Relaxed structures from a DFT study of CH2CHCHCHO adsorbed on Rh(111)

They can include metastable forms and reference structures, such as a clean host or a free molecule. Learned potentials proposed many of the starting structures, and made any amorphous part.

A slab (C4H5ORh64), relaxed in rev-vdW-DF2 with the first 32 atoms held:
74
Lattice="10.7803 0 0 -5.3901 9.336 0 0 0 22.5" pbc="T T F"
Rh 0 1.556 6
Rh 2.695 1.556 6
Rh 5.39 1.556 6
Rh 8.085 1.556 6
Rh -1.347 3.89 6
Rh 1.347 3.89 6
Rh 4.043 3.89 6
Rh 6.738 3.89 6
Rh -2.695 6.224 6
Rh 0 6.224 6
Rh 2.695 6.224 6
Rh 5.39 6.224 6
Rh -4.043 8.558 6
Rh -1.348 8.558 6
Rh 1.348 8.558 6
Rh 4.043 8.558 6
Rh 1.347 0.778 8.2
Rh 4.043 0.778 8.2
Rh 6.738 0.778 8.2
Rh 9.433 0.778 8.2
Rh 0 3.112 8.2
Rh 2.695 3.112 8.2
Rh 5.39 3.112 8.2
Rh 8.085 3.112 8.2
Rh -1.347 5.446 8.2
Rh 1.347 5.446 8.2
Rh 4.043 5.446 8.2
Rh 6.738 5.446 8.2
Rh -2.695 7.78 8.2
Rh 0 7.78 8.2
Rh 2.695 7.78 8.2
Rh 5.39 7.78 8.2
Rh 2.699 0.011 10.396
Rh 8.08 0.008 10.356
Rh -1.346 2.341 10.359
Rh 1.356 2.329 10.386
Rh 4.028 2.326 10.377
Rh 6.727 2.337 10.356
Rh -2.699 4.702 10.392
Rh -0.004 4.676 10.367
Rh 2.689 4.667 10.357
Rh 5.378 4.668 10.361
Rh -4.043 7.013 10.355
Rh -1.356 7.019 10.376
Rh 1.337 7.01 10.357
Rh 4.035 7.008 10.356
Rh -5.365 9.332 10.391
Rh -0.02 9.333 10.374
Rh -0.044 1.571 12.526
Rh 5.418 1.571 12.51
Rh 8.078 1.567 12.525
Rh -1.365 3.901 12.528
Rh 1.316 3.916 12.522
Rh 4.041 3.91 12.515
Rh 6.727 3.884 12.52
Rh 0.018 6.219 12.523
Rh 2.68 6.236 12.524
Rh 5.335 6.214 12.511
Rh 1.36 8.565 12.524
Rh 4.012 8.57 12.525
Rh -2.745 6.218 12.571
Rh -4.096 8.528 12.562
Rh 2.652 1.606 12.717
Rh -1.299 8.585 12.666
O -3.139 7.303 14.35
C -1.916 7.8 14.617
C 2.633 0.837 14.727
C -1.67 9.199 14.737
C 2.857 2.236 14.79
H 1.63 0.455 14.953
H 3.864 2.616 14.995
H -1.197 7.084 15.039
H 2.044 2.887 15.118
H 4.676 0.164 15.18

A slab (C4H5ORh64), relaxed in rev-vdW-DF2 with the first 32 atoms held:
74
Lattice="10.7803 0 0 -5.3901 9.336 0 0 0 22.5" pbc="T T F"
Rh 0 1.556 6
Rh 2.695 1.556 6
Rh 5.39 1.556 6
Rh 8.085 1.556 6
Rh -1.347 3.89 6
Rh 1.347 3.89 6
Rh 4.043 3.89 6
Rh 6.738 3.89 6
Rh -2.695 6.224 6
Rh 0 6.224 6
Rh 2.695 6.224 6
Rh 5.39 6.224 6
Rh -4.043 8.558 6
Rh -1.348 8.558 6
Rh 1.348 8.558 6
Rh 4.043 8.558 6
Rh 1.347 0.778 8.2
Rh 4.043 0.778 8.2
Rh 6.738 0.778 8.2
Rh 9.433 0.778 8.2
Rh 0 3.112 8.2
Rh 2.695 3.112 8.2
Rh 5.39 3.112 8.2
Rh 8.085 3.112 8.2
Rh -1.347 5.446 8.2
Rh 1.347 5.446 8.2
Rh 4.043 5.446 8.2
Rh 6.738 5.446 8.2
Rh -2.695 7.78 8.2
Rh 0 7.78 8.2
Rh 2.695 7.78 8.2
Rh 5.39 7.78 8.2
Rh 5.385 0.005 10.36
Rh 8.082 0.011 10.365
Rh 10.773 0.006 10.359
Rh -1.353 2.349 10.375
Rh 1.341 2.339 10.358
Rh 4.043 2.342 10.36
Rh 6.734 2.357 10.377
Rh -2.69 4.663 10.377
Rh -0.022 4.658 10.389
Rh 2.689 4.669 10.364
Rh 5.397 4.677 10.383
Rh -1.367 6.991 10.379
Rh 1.34 6.997 10.362
Rh 4.059 6.991 10.392
Rh 6.729 6.998 10.363
Rh -2.702 9.335 10.358
Rh 0.013 1.548 12.52
Rh 8.081 1.527 12.516
Rh 2.694 1.554 12.526
Rh 5.374 1.55 12.523
Rh 1.357 3.886 12.526
Rh 4.012 3.874 12.523
Rh 0.007 6.244 12.518
Rh 2.671 6.227 12.527
Rh -4.053 8.59 12.513
Rh -1.344 8.574 12.526
Rh 1.341 8.561 12.528
Rh 4.029 8.571 12.525
Rh 6.741 3.879 12.594
Rh 5.348 6.243 12.614
Rh -2.676 6.27 12.551
Rh -1.318 3.875 12.728
C 6.864 5.396 14.473
H -3.011 6.121 14.463
O 5.7 5.939 14.646
C 8.515 3.47 14.74
C 7.152 4.001 14.693
C -1.054 4.207 14.832
H 8.564 2.4 14.98
H -1.071 5.274 15.071
H 6.365 3.415 15.18
H -0.165 3.682 15.189

A slab (C4H5ORh64), relaxed in rev-vdW-DF2 with the first 32 atoms held:
74
Lattice="10.7803 0 0 -5.3901 9.336 0 0 0 22.5" pbc="T T F"
Rh 0 1.556 6
Rh 2.695 1.556 6
Rh 5.39 1.556 6
Rh 8.085 1.556 6
Rh -1.347 3.89 6
Rh 1.347 3.89 6
Rh 4.043 3.89 6
Rh 6.738 3.89 6
Rh -2.695 6.224 6
Rh 0 6.224 6
Rh 2.695 6.224 6
Rh 5.39 6.224 6
Rh -4.043 8.558 6
Rh -1.348 8.558 6
Rh 1.348 8.558 6
Rh 4.043 8.558 6
Rh 1.347 0.778 8.2
Rh 4.043 0.778 8.2
Rh 6.738 0.778 8.2
Rh 9.433 0.778 8.2
Rh 0 3.112 8.2
Rh 2.695 3.112 8.2
Rh 5.39 3.112 8.2
Rh 8.085 3.112 8.2
Rh -1.347 5.446 8.2
Rh 1.347 5.446 8.2
Rh 4.043 5.446 8.2
Rh 6.738 5.446 8.2
Rh -2.695 7.78 8.2
Rh 0 7.78 8.2
Rh 2.695 7.78 8.2
Rh 5.39 7.78 8.2
Rh -1.345 2.337 10.356
Rh 1.346 2.341 10.373
Rh 4.033 2.345 10.36
Rh 6.734 2.34 10.358
Rh -2.692 4.674 10.36
Rh 0.012 4.665 10.366
Rh 2.68 4.679 10.383
Rh 5.377 4.678 10.361
Rh -1.347 7 10.363
Rh 1.339 6.996 10.37
Rh 4.008 6.987 10.403
Rh 6.726 7.005 10.367
Rh -2.673 9.323 10.406
Rh -0.005 9.334 10.354
Rh 2.675 9.322 10.389
Rh 5.386 9.334 10.368
Rh -0.009 1.558 12.526
Rh 2.686 1.566 12.528
Rh 5.377 1.617 12.511
Rh 8.097 1.585 12.521
Rh -1.369 3.896 12.521
Rh 4.059 3.898 12.522
Rh 6.736 3.906 12.526
Rh -2.732 6.225 12.524
Rh 5.385 6.238 12.538
Rh -4.046 8.561 12.538
Rh 4.043 8.578 12.528
Rh 1.336 8.657 12.547
Rh 1.342 3.875 12.605
Rh -0.043 6.21 12.558
Rh -1.342 8.578 12.618
Rh 2.667 6.231 12.736
O 0.094 8.312 14.26
C 0.355 6.969 14.465
C 1.491 4.158 14.691
C 1.796 6.683 14.68
C 2.316 5.362 14.78
H 0.452 4.27 15.031
H 1.962 3.261 15.108
H -0.381 6.479 15.128
H 2.382 7.511 15.096
H 3.324 5.255 15.193

A slab (C4H5ORh64), relaxed in rev-vdW-DF2 with the first 32 atoms held:
74
Lattice="10.7803 0 0 -5.3901 9.336 0 0 0 22.5" pbc="T T F"
Rh 0 1.556 6
Rh 2.695 1.556 6
Rh 5.39 1.556 6
Rh 8.085 1.556 6
Rh -1.347 3.89 6
Rh 1.347 3.89 6
Rh 4.043 3.89 6
Rh 6.738 3.89 6
Rh -2.695 6.224 6
Rh 0 6.224 6
Rh 2.695 6.224 6
Rh 5.39 6.224 6
Rh -4.043 8.558 6
Rh -1.348 8.558 6
Rh 1.348 8.558 6
Rh 4.043 8.558 6
Rh 1.347 0.778 8.2
Rh 4.043 0.778 8.2
Rh 6.738 0.778 8.2
Rh 9.433 0.778 8.2
Rh 0 3.112 8.2
Rh 2.695 3.112 8.2
Rh 5.39 3.112 8.2
Rh 8.085 3.112 8.2
Rh -1.347 5.446 8.2
Rh 1.347 5.446 8.2
Rh 4.043 5.446 8.2
Rh 6.738 5.446 8.2
Rh -2.695 7.78 8.2
Rh 0 7.78 8.2
Rh 2.695 7.78 8.2
Rh 5.39 7.78 8.2
Rh 0.004 0.005 10.366
Rh 8.078 0.011 10.359
Rh 1.342 2.333 10.357
Rh 4.038 2.333 10.361
Rh 6.737 2.341 10.359
Rh -1.352 2.361 10.392
Rh -2.688 4.676 10.394
Rh -0.017 4.669 10.375
Rh 2.687 4.669 10.357
Rh 5.395 4.671 10.357
Rh -4.035 6.996 10.375
Rh -1.358 7.002 10.375
Rh 1.332 6.997 10.365
Rh 4.04 7.005 10.355
Rh -2.688 9.327 10.38
Rh -0.021 9.326 10.388
Rh -0.001 1.554 12.526
Rh 2.689 1.566 12.526
Rh 5.38 1.563 12.523
Rh 8.068 1.551 12.523
Rh 1.369 3.876 12.516
Rh 4.032 3.891 12.524
Rh 6.695 3.875 12.52
Rh 0.042 6.221 12.513
Rh 2.696 6.226 12.522
Rh 5.346 6.224 12.521
Rh -4.092 8.576 12.524
Rh 1.365 8.562 12.521
Rh 4.03 8.563 12.524
Rh -2.759 6.231 12.629
Rh -1.338 8.553 12.612
Rh -1.337 3.879 12.727
O -1.359 7.947 14.583
C -1.321 4.974 14.689
C -2.511 5.81 14.729
C -2.465 7.244 14.674
C -1.367 3.562 14.849
H -0.358 5.488 14.83
H -3.388 7.788 14.958
H 8.471 3.092 15.149
H 7.347 5.361 15.115
H -0.466 3.038 15.178
